Relaxed structures from a DFT study of these cases:
- Ti on Ga's site with added H near the interface of amorphous Al2O3 on amorphous InGa3Zn2O8
- Ti on Ga's site near the interface of amorphous Al2O3 on amorphous InGa3Zn2O8

They can include metastable forms and reference structures, such as a clean host or a free molecule. Learned potentials proposed many of the starting structures, and made any amorphous part.

A periodic cell (Al52Ga29In10O158TiZn20, charge +1), relaxed in r2SCAN:
270
Lattice="11 0 0 0 11 0 0 0 25.3497" pbc="T T T"
Ga 8.359 3.853 0.231
O 7.86 9.354 0.242
O 0.285 9.892 0.291
In 2.508 3.876 0.442
Zn 7.517 0.294 0.669
Zn 3.618 0.646 0.66
O 5.629 7.18 0.807
Ga 9.587 9.06 0.929
Ga 5.534 5.195 0.952
Ga 3.419 7.315 1.011
O 5.8 3.143 1.214
O 3.682 5.448 1.169
O 8.958 5.406 1.171
In 10.979 6.155 1.227
O 1.504 7.702 1.2
O 8.961 2.767 1.635
O 0.386 0.985 1.749
O 3.011 2.258 1.671
Zn 10.905 2.863 1.683
O 3.31 10.091 1.742
Zn 1.466 9.665 1.888
O 6.265 0.291 2.165
O 8.993 10.505 2.161
O 0.806 4.435 2.32
O 9.87 7.747 2.324
Ga 6.015 2.029 2.618
O 6.014 5.428 2.789
Zn 8.318 6.352 2.774
O 3.921 7.8 2.794
Ga 10.328 0.34 3.109
O 7.27 7.941 3.129
Zn 8.621 3.606 3.282
Ga 5.627 7.214 3.251
Ga 2.816 1.952 3.44
In 7.291 9.959 3.445
Ga 3.869 9.829 3.462
O 0.39 9.784 3.593
O 4.64 2.469 3.877
Zn 4.782 4.515 3.91
O 0.991 6.68 3.882
Ga 10.738 8.017 3.939
O 7.239 2.328 3.998
Ga 1.293 4.778 4.075
O 2.863 0.299 4.151
O 10.003 1.73 4.298
O 8.709 5.161 4.309
Zn 2.827 7.098 4.356
O 5.432 9.795 4.439
O 1.758 2.899 4.566
O 3.13 5.158 4.724
O 8.53 10.596 5.029
O 5.206 7.156 5.115
O 2.987 8.879 5.078
Zn 1.603 10.281 5.12
Ga 8.324 1.447 5.251
Ga 5.499 2.381 5.569
O 5.888 4.19 5.613
O 10.053 7.915 5.616
Zn 10.758 2.834 5.777
O 0.539 4.636 5.815
Ga 4.685 8.779 5.95
In 7.81 4.889 6.205
O 6.705 1.211 6.348
Zn 4.775 5.822 6.402
O 8.823 2.818 6.488
In 2.461 3.768 6.54
Zn 10.706 6.22 6.569
In 9.159 9.461 6.68
O 0.538 10.209 6.68
O 4.062 2.312 6.758
O 4.715 10.256 7.159
O 7.156 9.018 7.308
O 0.952 2.377 7.38
O 1.308 6.963 7.402
O 9.146 5.7 7.5
Ga 6.499 10.729 7.465
O 6.306 5.809 7.637
Zn 1.471 0.527 7.72
O 4.243 7.819 7.67
Ga 0.838 8.653 7.734
O 3.667 4.986 7.795
O 8.682 0.148 8.086
Ga 4.423 1.682 8.443
In 8.047 2.181 8.436
O 10.127 8.833 8.496
Zn 2.797 6.598 8.609
In 6.333 7.594 8.659
Ga 3.83 9.484 8.662
O 3.103 0.511 8.824
O 6.058 0.878 8.909
Ga 5.407 4.629 8.941
O 2.016 9.292 8.941
Ga 0.338 2.693 9.141
O 7.1 3.856 9.125
Zn 8.848 5.118 9.312
O 9.642 3.209 9.509
O 0.199 0.788 9.568
O 4.477 3.079 9.659
O 1.612 3.869 9.697
Ga 9.56 10.865 9.758
O 7.954 7.111 9.934
Ga 9.667 7.817 9.965
O 5.078 8.845 9.979
O 5.058 6.069 10.103
O 10.409 6.206 10.307
Zn 1.846 10.917 10.294
O 8.281 1.053 10.569
O 2.458 6.994 10.638
Zn 6.402 0.741 10.817
Ga 3.006 3.164 10.76
O 9.805 9.451 10.993
Ti 4.599 7.422 11.216
In 1.051 5.318 11.256
O 2.301 1.584 11.404
O 2.961 9.791 11.363
In 9.164 2.675 11.682
Zn 7.846 6.43 11.817
O 3.009 4.469 12.005
Ga 2.115 8.326 11.978
O 5.177 1.184 12.147
O 0.033 3.496 12.065
O 8.218 4.583 12.102
O 6.099 7.395 12.224
Zn 3.55 0.223 12.532
O 10.195 1.049 12.82
Ga 0.975 1.573 12.755
O 3.588 7.617 12.921
Ga 9.866 9.222 12.876
O 8.528 7.931 13.01
O 0.589 8.351 13.023
O 0.588 5.687 13.297
O 1.859 0.062 13.497
Ga 6.089 2.046 13.476
Zn 4.127 4.489 13.473
O 7.944 2.233 13.556
O 5.943 3.869 13.608
Ga 6.831 8.455 13.62
Al 7.835 4.181 13.789
O 6.6 10.236 13.771
Al 0.155 4.083 13.858
O 1.323 2.761 14.051
Al 0.659 7.079 14.312
O 9.725 10.075 14.49
Ga 9.451 0.991 14.616
O 9.515 4.031 14.569
O 7.515 5.712 14.731
Al 3.771 7.59 14.758
O 4.228 5.79 14.948
O 5.791 7.707 15.034
O 3.391 9.381 15.075
Al 2.01 10.539 15.141
O 5.495 1.496 15.156
O 2.123 6.878 15.204
Al 6.468 10.987 15.337
O 10.339 7.335 15.405
O 3.263 3.525 15.52
Al 5.896 5.86 15.577
Al 1.552 2.581 15.81
O 0.813 4.359 15.825
Al 2.548 5.194 15.814
Al 8.751 6.579 15.758
O 8.07 0.475 15.911
O 10.546 1.943 15.913
O 2.355 1.007 16.045
Al 9.985 9.058 16.008
O 8.265 8.318 16.063
O 0.721 9.708 16.054
Al 4.756 2.832 16.174
Al 9.853 3.62 16.367
O 5.85 4.221 16.449
O 5.76 9.887 16.491
Al 6.604 8.298 16.732
Al 4.098 9.427 16.714
O 9.027 5.235 16.909
O 8.142 2.936 16.968
O 4.128 7.711 16.996
O 6.758 6.457 17.129
Al 7.364 4.479 17.355
Al 8.045 1.283 17.494
O 2.638 5.375 17.566
O 4.385 2.051 17.677
O 2.977 10.258 17.667
O 1.628 2.634 17.758
Al 1.23 9.685 17.776
Al 2.774 1.095 17.913
Al 2.954 7.033 18.132
O 10.258 9.177 18.084
O 10.404 3.533 18.184
O 1.488 8.015 18.227
O 6.61 0.674 18.324
Al 1.286 4.397 18.337
O 9.441 0.871 18.496
Al 0.009 1.863 18.516
O 6.918 8.607 18.454
O 0.988 0.272 18.575
O 0.211 5.787 18.585
Al 9.551 5.114 18.937
Al 7.333 6.901 18.917
Al 10.843 7.492 18.943
O 7.585 4.858 19.069
O 9.082 6.93 19.054
Al 5.222 1.631 19.212
Al 9.535 10.296 19.345
Al 6.462 10.133 19.384
O 3.489 1 19.67
O 4.822 9.407 19.676
O 3.55 6.841 19.763
O 6.057 2.98 20.129
O 1.984 4.286 20.057
O 6.054 6.506 20.089
O 0.561 1.947 20.237
O 8.043 10.106 20.232
Al 1.071 0.199 20.471
Al 6.239 4.765 20.526
O 5.813 0.53 20.625
Al 4.994 7.882 20.648
O 2.198 9.786 20.59
O 9.862 4.752 20.66
O 0.268 7.551 20.669
Al 3.868 10.535 20.669
Al 3.03 5.54 20.815
O 10.53 10.359 20.767
Al 1.399 3.071 21.237
O 4.459 4.659 21.408
Al 6.659 1.886 21.476
Al 0.117 5.875 21.517
Al 1.817 8.185 21.529
O 6.322 8.614 21.664
O 1.871 6.277 21.916
O 3.673 8.194 21.9
Al 7.701 9.586 21.898
O 8.343 2.367 21.976
O 7.278 4.91 22.036
Al 8.975 4.247 22.147
O 1.097 0.439 22.271
O 2.774 2.486 22.257
O 0.474 3.994 22.384
O 4.01 10.951 22.481
Al 10.72 10.196 22.585
Al 4.214 3.437 22.675
O 9.192 9.065 22.718
O 5.71 2.501 22.849
O 9.859 6.053 22.763
O 7.203 0.099 22.873
Al 2.575 0.851 23.04
O 0.912 8.854 23.04
Al 8.532 1.36 23.453
Al 6.658 5.765 23.467
O 5.084 6.393 23.517
Al 4.284 7.911 23.499
Al 5.471 10.785 23.517
Al 9.315 7.485 23.553
O 10.036 0.48 23.88
O 9.324 3.786 23.952
Al 0.091 3.971 24.067
O 7.656 7.108 24.072
O 5.442 9.14 24.187
O 4.104 3.49 24.444
O 2.165 0.557 24.695
O 2.953 8.011 24.655
Al 5.762 2.595 24.764
O 6.691 4.562 24.842
Al 1.128 8.387 24.779
O 5.198 0.856 24.895
O 7.598 1.923 24.868
O 0.985 5.164 24.992
O 10.341 7.699 24.991
O 0.556 2.599 25.088
Al 6.638 8.18 25.094
Al 0.455 0.749 25.223

A periodic cell (Al52Ga29In10O158TiZn20, net moment 1 μB), relaxed in r2SCAN:
270
Lattice="11 0 0 0 11 0 0 0 25.3497" pbc="T T T"
Ga 8.359 3.909 0.224
O 7.865 9.378 0.213
O 0.278 9.905 0.274
In 2.504 3.903 0.437
Zn 7.575 0.334 0.713
Zn 3.596 0.676 0.677
O 5.6 7.194 0.718
Ga 9.582 9.088 0.921
Ga 5.533 5.23 0.953
Ga 3.434 7.346 0.993
O 8.95 5.467 1.142
O 5.78 3.19 1.2
O 3.677 5.472 1.152
In 10.984 6.189 1.246
O 1.512 7.73 1.186
O 8.972 2.819 1.599
O 2.983 2.285 1.669
Zn 10.917 2.86 1.696
O 3.289 10.094 1.713
O 0.356 0.979 1.763
Zn 1.434 9.713 1.898
O 8.984 10.555 2.123
O 6.27 0.347 2.168
O 0.795 4.454 2.307
O 9.864 7.797 2.32
Ga 6.034 2.091 2.611
O 6.004 5.502 2.788
Zn 8.302 6.4 2.756
O 3.929 7.819 2.772
O 7.255 7.999 3.078
Ga 10.28 0.374 3.167
Zn 8.701 3.662 3.276
Ga 5.622 7.281 3.312
Ga 2.814 2.002 3.45
Ga 3.851 9.856 3.434
In 7.288 10.013 3.462
O 0.379 9.829 3.603
O 0.951 6.712 3.842
O 4.64 2.532 3.854
O 7.272 2.452 3.935
Zn 4.771 4.565 3.893
Ga 10.712 8.066 3.953
O 2.861 0.332 4.121
Ga 1.266 4.807 4.063
O 10.003 1.882 4.261
O 8.727 5.239 4.291
Zn 2.791 7.133 4.303
O 5.418 9.772 4.385
O 1.751 2.947 4.57
O 3.11 5.213 4.678
O 8.684 10.688 4.904
O 2.958 8.899 5.039
O 5.181 7.22 5.148
Zn 1.608 10.327 5.13
Ga 8.311 1.529 5.205
Ga 5.481 2.438 5.554
O 5.895 4.25 5.615
O 10.064 8.003 5.642
O 0.523 4.711 5.811
Zn 10.7 2.922 5.853
Ga 4.635 8.846 5.955
O 6.652 1.133 6.097
In 7.821 4.979 6.195
Zn 4.813 5.85 6.383
O 8.753 2.872 6.496
In 2.447 3.866 6.518
Zn 10.743 6.324 6.594
O 4.032 2.411 6.723
In 9.149 9.583 6.679
O 0.597 10.286 6.724
O 4.56 10.415 7.006
O 7.111 9.149 7.181
O 0.951 2.488 7.439
Ga 6.343 10.805 7.378
O 9.181 5.752 7.491
O 1.316 7.036 7.518
O 6.326 5.993 7.632
Zn 1.517 0.637 7.717
O 3.672 5.082 7.755
O 4.246 8.008 7.782
Ga 0.862 8.745 7.809
O 8.826 0.253 8.063
Ga 4.43 1.87 8.429
In 8.036 2.221 8.486
O 10.114 8.884 8.503
Zn 2.893 6.713 8.646
O 6.118 1.143 8.7
In 6.244 7.817 8.716
Ga 3.881 9.738 8.681
O 3.127 0.679 8.869
Ga 5.449 4.784 8.886
O 2.07 9.388 8.995
O 7.128 3.992 9.104
Ga 0.366 2.734 9.214
Zn 8.791 5.136 9.256
O 9.655 3.237 9.549
O 4.492 3.254 9.64
O 5.51 9.655 9.644
O 0.25 0.856 9.693
Ga 9.582 10.918 9.769
O 1.625 3.945 9.851
Ga 9.514 7.903 9.936
O 4.915 6.247 9.984
O 7.797 7.255 9.989
O 10.162 6.252 10.334
Zn 1.896 10.986 10.337
Zn 6.304 0.224 10.563
O 8.21 1.004 10.559
Ga 3.088 3.274 10.807
O 2.389 6.85 10.782
O 9.768 9.466 11.01
In 0.77 5.376 11.209
O 3.027 9.813 11.347
O 2.441 1.703 11.512
In 9.149 2.597 11.668
Zn 7.773 6.297 11.737
Ti 4.295 6.365 11.709
O 3.627 4.609 12.034
Ga 2.194 8.352 11.964
O 5.319 1.038 12.052
O 10.98 3.537 12.083
O 8.184 4.476 12.144
O 5.932 6.911 12.402
Zn 3.671 0.196 12.534
O 10.274 1.037 12.817
Ga 1.05 1.508 12.781
Ga 9.81 9.098 12.85
O 8.436 7.822 12.955
O 0.601 8.307 12.984
O 3.478 7.515 13.057
O 0.745 5.626 13.312
Ga 6.193 1.86 13.403
O 1.954 0.022 13.504
O 8.036 2.116 13.627
Ga 6.708 8.247 13.555
O 5.997 3.671 13.688
Zn 4.127 4.108 13.808
Al 7.833 4.09 13.834
O 6.553 10.04 13.78
Al 0.168 4.052 13.852
O 1.381 2.761 14.032
Al 0.729 7.058 14.284
O 9.699 10.003 14.445
Ga 9.445 0.933 14.578
O 9.541 4.047 14.594
O 7.49 5.614 14.784
Al 3.753 7.527 14.9
O 4.202 5.709 15.024
O 5.523 1.362 15.121
O 5.777 7.613 15.099
O 3.409 9.331 15.132
Al 2.034 10.478 15.151
O 2.098 6.834 15.317
O 10.344 7.277 15.312
Al 6.481 10.845 15.321
O 3.317 3.43 15.521
Al 5.88 5.787 15.636
Al 8.788 6.486 15.714
Al 1.503 2.506 15.813
O 0.847 4.296 15.847
O 8.077 0.372 15.911
O 10.562 1.912 15.873
Al 2.54 5.137 15.86
Al 9.977 8.991 15.954
O 0.705 9.659 16.04
O 2.33 0.955 16.054
O 8.296 8.207 16.093
Al 4.822 2.694 16.178
Al 9.848 3.572 16.377
O 5.849 4.127 16.49
O 5.78 9.801 16.531
Al 6.636 8.216 16.752
Al 4.113 9.381 16.779
O 9.033 5.19 16.929
O 8.151 2.876 16.952
O 4.089 7.653 17.004
O 6.721 6.377 17.186
Al 7.37 4.423 17.372
Al 8.038 1.214 17.477
O 2.648 5.301 17.606
O 4.385 1.949 17.673
O 2.949 10.21 17.677
O 1.625 2.585 17.766
Al 1.198 9.636 17.777
Al 2.756 1.04 17.926
Al 2.925 6.976 18.147
O 10.265 9.13 18.104
O 10.403 3.486 18.189
O 1.474 7.968 18.234
O 6.614 0.622 18.334
Al 1.278 4.345 18.357
O 9.445 0.833 18.479
Al 0.004 1.821 18.534
O 6.934 8.543 18.477
O 0.975 0.233 18.578
O 0.207 5.743 18.583
Al 7.333 6.839 18.943
Al 9.551 5.07 18.955
Al 10.833 7.448 18.96
O 7.598 4.787 19.09
O 9.08 6.876 19.086
Al 5.217 1.564 19.222
Al 9.544 10.267 19.345
Al 6.462 10.068 19.4
O 4.797 9.362 19.629
O 3.469 0.955 19.682
O 3.542 6.803 19.77
O 6.051 2.913 20.134
O 1.969 4.256 20.075
O 6.04 6.444 20.093
O 0.557 1.919 20.245
O 8.053 10.106 20.228
Al 1.077 0.17 20.476
Al 6.224 4.702 20.533
O 5.789 0.464 20.625
Al 4.988 7.841 20.626
O 2.184 9.752 20.585
O 9.876 4.708 20.675
O 0.27 7.506 20.679
Al 3.864 10.479 20.677
Al 3.027 5.505 20.827
O 10.532 10.34 20.77
Al 1.391 3.041 21.255
O 4.452 4.605 21.387
Al 6.656 1.814 21.491
Al 0.128 5.837 21.546
Al 1.811 8.164 21.534
O 6.339 8.611 21.577
O 1.887 6.263 21.932
O 3.679 8.212 21.876
Al 7.699 9.587 21.891
O 8.336 2.354 21.966
O 7.269 4.887 22.031
Al 8.954 4.218 22.143
O 1.097 0.422 22.27
O 2.77 2.458 22.259
O 0.498 3.993 22.401
O 3.998 10.934 22.484
Al 10.713 10.193 22.593
Al 4.21 3.404 22.671
O 9.185 9.067 22.717
O 7.187 0.119 22.841
O 5.702 2.469 22.844
O 9.855 6.041 22.768
Al 2.568 0.832 23.049
O 0.905 8.845 23.034
Al 6.65 5.775 23.445
O 5.075 6.395 23.413
Al 8.532 1.381 23.465
Al 4.287 7.917 23.479
Al 5.458 10.812 23.526
Al 9.319 7.483 23.552
O 10.028 0.487 23.874
O 9.318 3.761 23.936
O 7.647 7.123 24.039
Al 0.083 3.973 24.078
O 5.461 9.148 24.133
O 4.099 3.502 24.43
O 2.957 8.024 24.629
O 2.151 0.559 24.701
Al 5.753 2.603 24.77
O 6.69 4.588 24.825
Al 1.129 8.399 24.781
O 5.162 0.874 24.896
O 7.577 1.923 24.864
O 0.966 5.178 24.994
O 10.341 7.71 24.985
O 0.554 2.602 25.088
Al 6.649 8.206 25.071
Al 0.444 0.758 25.239

A periodic cell (Al52Ga29In10O158TiZn20, charge +1), relaxed in r2SCAN:
270
Lattice="11 0 0 0 11 0 0 0 25.3497" pbc="T T T"
Ga 8.35 3.891 0.227
O 7.853 9.369 0.227
O 0.269 9.898 0.282
In 2.5 3.896 0.435
Zn 7.544 0.316 0.706
Zn 3.59 0.673 0.677
O 5.602 7.193 0.748
Ga 9.573 9.08 0.926
Ga 5.529 5.222 0.955
Ga 3.423 7.335 0.995
O 5.779 3.179 1.207
O 8.939 5.448 1.159
O 3.674 5.464 1.158
In 10.97 6.18 1.243
O 1.502 7.718 1.192
O 8.97 2.807 1.609
O 2.979 2.283 1.676
Zn 10.914 2.86 1.691
O 3.289 10.1 1.73
O 0.36 0.98 1.76
Zn 1.44 9.696 1.889
O 8.977 10.542 2.139
O 6.265 0.333 2.186
O 0.78 4.452 2.324
O 9.859 7.785 2.329
Ga 6.035 2.08 2.615
O 6.005 5.488 2.792
Zn 8.297 6.393 2.765
O 3.917 7.814 2.777
Ga 10.288 0.368 3.148
O 7.255 7.984 3.11
Zn 8.68 3.675 3.262
Ga 5.614 7.27 3.293
Ga 3.859 9.851 3.445
Ga 2.815 1.991 3.452
In 7.29 9.999 3.473
O 0.378 9.82 3.594
O 7.277 2.441 3.939
O 4.641 2.525 3.862
Zn 4.775 4.556 3.898
O 0.948 6.704 3.876
Ga 10.711 8.06 3.955
O 2.877 0.33 4.144
Ga 1.261 4.799 4.073
O 10.018 1.842 4.274
O 8.729 5.229 4.304
Zn 2.795 7.118 4.317
O 5.42 9.763 4.408
O 1.752 2.927 4.584
O 3.109 5.189 4.682
O 8.665 10.667 4.937
O 2.956 8.889 5.048
O 5.158 7.201 5.137
Zn 1.6 10.308 5.101
Ga 8.322 1.513 5.196
Ga 5.486 2.426 5.553
O 5.907 4.23 5.624
O 10.084 8.026 5.655
Zn 10.728 2.894 5.843
O 0.539 4.689 5.83
Ga 4.627 8.82 5.96
O 6.658 1.127 6.101
In 7.835 4.954 6.209
Zn 4.84 5.84 6.39
O 8.78 2.845 6.49
In 2.469 3.86 6.51
Zn 10.757 6.324 6.584
O 4.041 2.386 6.738
In 9.162 9.583 6.705
O 0.646 10.324 6.729
O 4.553 10.389 7.02
O 7.138 9.152 7.222
O 0.987 2.457 7.445
O 1.357 7.069 7.418
Ga 6.332 10.791 7.358
O 9.208 5.732 7.48
Zn 1.688 0.649 7.619
O 6.358 5.983 7.619
O 3.696 5.06 7.75
O 4.285 7.976 7.804
Ga 0.893 8.759 7.778
O 8.905 0.254 8.081
Ga 4.476 1.882 8.449
In 8.082 2.199 8.473
O 10.162 8.883 8.511
Zn 2.868 6.675 8.601
O 6.153 1.128 8.688
In 6.282 7.785 8.745
Ga 3.927 9.693 8.703
O 3.17 0.698 8.891
Ga 5.504 4.78 8.899
O 2.111 9.396 8.959
O 7.176 3.97 9.052
Ga 0.396 2.693 9.217
Zn 8.837 5.143 9.264
O 9.689 3.222 9.538
O 4.536 3.261 9.659
O 5.552 9.641 9.66
O 0.268 0.864 9.801
Ga 9.62 10.91 9.794
O 1.649 3.895 9.851
O 5.099 6.205 10.04
O 7.873 7.206 9.967
Ga 9.581 7.882 9.95
O 10.284 6.241 10.245
Zn 1.894 10.93 10.267
Zn 6.374 0.216 10.541
O 8.246 1.005 10.554
O 2.519 6.676 10.593
Ga 3.123 3.301 10.815
O 9.773 9.455 11.018
In 0.849 5.389 11.196
O 3.105 9.871 11.313
O 2.503 1.722 11.562
Ti 4.112 6.456 11.596
In 9.164 2.618 11.657
Zn 7.592 6.33 11.74
O 5.428 1.146 11.979
O 3.585 4.656 12.037
O 0.029 3.489 12.076
O 8.208 4.529 12.107
Zn 3.776 0.346 12.366
O 5.817 7.049 12.367
Ga 2.219 9.011 12.623
Ga 1.021 1.518 12.708
O 10.278 0.987 12.794
O 8.363 7.866 12.944
Ga 9.74 9.112 12.874
O 3.36 7.617 13.083
O 0.539 8.345 13.059
O 0.733 5.616 13.28
Ga 6.239 1.897 13.408
Ga 6.62 8.303 13.521
O 1.956 10.826 13.462
O 8.076 2.138 13.598
O 6.038 3.708 13.659
Al 7.861 4.144 13.803
Zn 4.182 4.165 13.782
O 6.489 10.1 13.765
Al 0.193 4.033 13.859
O 1.369 2.679 14.027
Al 0.703 7.027 14.285
O 9.667 10.024 14.464
Ga 9.436 0.943 14.579
O 9.547 4.052 14.575
O 7.492 5.647 14.766
Al 3.739 7.523 14.921
O 4.205 5.732 15.011
O 5.508 1.401 15.095
O 5.766 7.644 15.109
O 3.387 9.329 15.149
Al 2.032 10.488 15.217
O 2.077 6.825 15.32
O 10.326 7.277 15.319
Al 6.446 10.874 15.322
O 3.318 3.45 15.483
Al 5.886 5.815 15.625
Al 8.766 6.509 15.732
Al 1.49 2.517 15.808
O 0.852 4.296 15.773
Al 2.539 5.134 15.846
O 8.043 0.403 15.9
O 10.545 1.918 15.87
O 2.342 0.986 16.025
Al 9.968 8.998 15.956
O 8.295 8.234 16.111
O 0.683 9.68 16.058
Al 4.808 2.721 16.169
Al 9.816 3.572 16.368
O 5.841 4.151 16.473
O 5.759 9.821 16.534
Al 6.636 8.242 16.751
Al 4.104 9.374 16.807
O 9.02 5.192 16.921
O 8.132 2.883 16.953
O 4.064 7.646 17.005
O 6.729 6.395 17.175
Al 7.355 4.433 17.371
Al 8.019 1.221 17.478
O 2.627 5.29 17.595
O 2.916 10.23 17.647
O 4.377 1.966 17.662
O 1.614 2.595 17.75
Al 1.171 9.64 17.8
Al 2.748 1.058 17.927
Al 2.901 6.964 18.146
O 10.26 9.138 18.123
O 10.396 3.493 18.175
O 1.462 7.971 18.237
O 6.599 0.628 18.338
Al 1.271 4.346 18.378
O 9.431 0.838 18.475
Al 10.986 1.827 18.534
O 6.917 8.553 18.481
O 0.965 0.248 18.579
O 0.201 5.745 18.591
Al 7.321 6.848 18.943
Al 9.539 5.074 18.956
Al 10.82 7.451 18.967
O 7.584 4.795 19.087
O 9.069 6.879 19.08
Al 5.209 1.574 19.217
Al 6.446 10.072 19.413
Al 9.53 10.277 19.352
O 4.77 9.37 19.61
O 3.461 0.964 19.671
O 3.527 6.798 19.765
O 6.041 2.918 20.138
O 1.969 4.254 20.083
O 6.028 6.45 20.093
O 0.546 1.93 20.243
O 8.04 10.119 20.233
Al 1.063 0.18 20.48
Al 6.215 4.708 20.536
O 5.768 0.467 20.627
Al 4.968 7.848 20.613
O 2.173 9.762 20.585
O 9.864 4.71 20.675
O 0.256 7.511 20.685
Al 3.856 10.492 20.674
Al 3.02 5.509 20.837
O 10.519 10.349 20.775
Al 1.384 3.041 21.262
O 4.446 4.612 21.4
Al 6.645 1.814 21.492
Al 0.117 5.838 21.549
Al 1.798 8.168 21.536
O 6.316 8.634 21.557
O 1.874 6.265 21.936
O 3.666 8.206 21.874
Al 7.688 9.589 21.892
O 8.326 2.353 21.969
O 7.259 4.888 22.034
Al 8.944 4.217 22.145
O 1.083 0.431 22.275
O 2.763 2.458 22.264
O 0.488 3.995 22.404
O 3.986 10.933 22.486
Al 10.701 10.194 22.595
Al 4.204 3.403 22.676
O 9.172 9.065 22.719
O 7.177 0.118 22.846
O 9.845 6.037 22.774
O 5.694 2.464 22.851
O 0.894 8.848 23.039
Al 2.559 0.83 23.052
O 5.068 6.397 23.442
Al 8.524 1.38 23.467
Al 6.641 5.77 23.451
Al 4.273 7.916 23.478
Al 5.449 10.807 23.526
Al 9.308 7.481 23.553
O 10.019 0.484 23.881
O 9.31 3.756 23.942
O 7.638 7.12 24.043
Al 0.075 3.971 24.08
O 5.453 9.142 24.135
O 4.094 3.493 24.437
O 2.948 8.023 24.637
O 2.145 0.551 24.705
Al 5.747 2.595 24.773
O 6.683 4.583 24.832
Al 1.119 8.394 24.781
O 5.165 0.863 24.907
O 7.572 1.92 24.873
O 0.959 5.171 25.002
O 10.329 7.705 24.991
O 0.552 2.599 25.09
Al 6.636 8.198 25.074
Al 0.437 0.753 25.236
